Relaxed structures: Fm-3m Pt(111) on I4/mcm KInTe2(110)

7 cells of Pt(111) on 1 of KInTe2(110), with [3-1-2] along [1-1-1]; the film is strained by −0.4% and −4.4% in the plane and +3.3% along its normal. The learned potential PET-MAD placed the film on the substrate, for up to three pairs of terminations. DFT then relaxed up to 6 Å on each side of the interface, with the rest of the substrate held and the rest of the film rigid, and the same atoms of each slab alone.

The interface (8 In, 8 K, 42 Pt and 16 Te atoms), relaxed in r2SCAN+rVV10:
74
Lattice="7.1144 0 0 -3.3325 6.2857 0 0 0 51.2" pbc="T T F"
K 2.844 4.709 6.737
Te 4.513 1.57 7.208
In 3.546 0.027 9.397
In -1.644 3.112 9.401
Te 1.112 3.625 9.436
Te -2.544 5.8 9.437
Te 4.505 1.569 11.553
K 0.945 1.571 12.46
K 2.836 4.714 12.46
Te -0.721 4.714 13.354
In 3.557 0 15.508
Te 6.348 0.461 15.508
Te 2.657 2.682 15.508
In -1.666 3.143 15.508
Te -0.721 4.714 17.661
K 0.945 1.571 18.555
K 2.836 4.714 18.555
Te 4.503 1.571 19.45
In 3.557 0 21.604
In -1.666 3.143 21.604
Te 1.125 3.604 21.604
Te -2.566 5.824 21.604
Te 4.503 1.571 23.757
K 0.945 1.571 24.652
K 2.836 4.714 24.652
Te -0.733 4.72 25.722
Te 6.275 0.41 27.509
Te 2.693 2.756 27.708
In 3.535 0.054 27.834
In 5.457 3.109 27.847
K 0.87 1.316 30.03
Te -0.504 4.624 30.147
Pt 0.944 4.447 32.526
Pt -1.62 5.352 32.505
Pt 3.85 0.874 32.631
Pt -1.18 2.631 32.601
Pt 3.434 3.541 32.6
Pt 2.996 6.24 32.617
Pt 1.351 1.772 32.782
Pt 5.169 0.584 35.036
Pt 4.736 3.281 35.021
Pt 2.216 4.181 34.976
Pt -0.273 5.075 34.975
Pt -2.757 5.965 34.962
Pt 2.664 1.482 35.085
Pt 0.124 2.387 35.07
Pt 6.451 0.217 37.375
Pt 3.942 1.116 37.404
Pt 1.422 2.017 37.416
Pt -1.097 2.92 37.395
Pt 3.511 3.818 37.374
Pt 1.01 4.71 37.369
Pt -1.496 5.607 37.361
Pt 0.673 0.013 39.751
Pt 5.279 0.911 39.751
Pt 2.77 1.809 39.751
Pt 0.261 2.707 39.751
Pt 4.867 3.605 39.751
Pt 2.358 4.503 39.751
Pt -0.151 5.401 39.751
Pt 2.203 0.304 42.08
Pt -0.305 1.202 42.08
Pt 4.3 2.099 42.08
Pt 1.791 2.998 42.08
Pt -0.717 3.895 42.08
Pt 3.888 4.793 42.08
Pt 1.38 5.691 42.08
Pt 3.737 0.588 44.453
Pt 1.228 1.486 44.453
Pt 5.834 2.384 44.453
Pt 3.325 3.282 44.453
Pt 0.817 4.18 44.453
Pt -1.692 5.078 44.453
Pt 2.913 5.976 44.453

The slab of I4/mcm KInTe2(110) alone (8 In, 8 K and 16 Te atoms), relaxed in r2SCAN+rVV10:
32
Lattice="7.1144 0 0 -3.3325 6.2857 0 0 0 38.4" pbc="T T F"
K 2.844 4.709 7.383
Te 4.513 1.57 7.854
In 3.546 0.027 10.043
In -1.644 3.112 10.047
Te 1.112 3.625 10.083
Te -2.544 5.8 10.084
Te 4.505 1.569 12.199
K 0.945 1.571 13.106
K 2.836 4.714 13.106
Te -0.721 4.714 14.001
In 3.557 0 16.154
Te 6.348 0.461 16.154
Te 2.657 2.682 16.154
In -1.666 3.143 16.154
Te -0.721 4.714 18.308
K 0.945 1.571 19.202
K 2.836 4.714 19.202
Te 4.503 1.571 20.096
In 3.557 0 22.25
In -1.666 3.143 22.25
Te 1.125 3.604 22.25
Te -2.566 5.824 22.25
Te 4.503 1.571 24.404
K 0.945 1.571 25.298
K 2.836 4.714 25.298
Te -0.718 4.715 26.206
Te 6.334 0.487 28.316
Te 2.678 2.655 28.322
In 5.431 3.173 28.357
In 0.247 6.252 28.361
Te -0.718 4.712 30.549
K 0.942 1.565 31.017

The strained slab of Fm-3m Pt(111) alone (42 Pt atoms), relaxed in r2SCAN+rVV10:
42
Lattice="7.1144 0 0 -3.3325 6.2857 0 0 0 25.6" pbc="T T F"
Pt 3.791 0.73 6.908
Pt 1.282 1.628 6.909
Pt -1.227 2.526 6.908
Pt 3.379 3.424 6.908
Pt 0.87 4.322 6.908
Pt -1.639 5.22 6.908
Pt 2.967 6.118 6.908
Pt 5.13 0.535 9.3
Pt 2.621 1.433 9.3
Pt 0.112 2.331 9.299
Pt 4.718 3.229 9.3
Pt 2.209 4.127 9.3
Pt -0.3 5.025 9.3
Pt -2.808 5.923 9.3
Pt 6.426 0.203 11.657
Pt 3.917 1.101 11.657
Pt 1.408 1.999 11.657
Pt -1.1 2.897 11.657
Pt 3.505 3.795 11.657
Pt 0.996 4.693 11.657
Pt -1.512 5.591 11.657
Pt 5.266 0.896 14.023
Pt 2.758 1.794 14.023
Pt 0.249 2.692 14.023
Pt 4.855 3.59 14.023
Pt 2.346 4.488 14.023
Pt -0.163 5.386 14.023
Pt -2.672 6.284 14.023
Pt 2.191 0.288 16.352
Pt -0.318 1.186 16.352
Pt 4.288 2.084 16.352
Pt 1.779 2.982 16.352
Pt -0.73 3.88 16.352
Pt 3.876 4.778 16.352
Pt 1.367 5.676 16.352
Pt 3.725 0.573 18.724
Pt 1.216 1.471 18.724
Pt 5.822 2.369 18.724
Pt 3.313 3.267 18.724
Pt 0.804 4.165 18.724
Pt -1.705 5.063 18.724
Pt 2.901 5.961 18.724
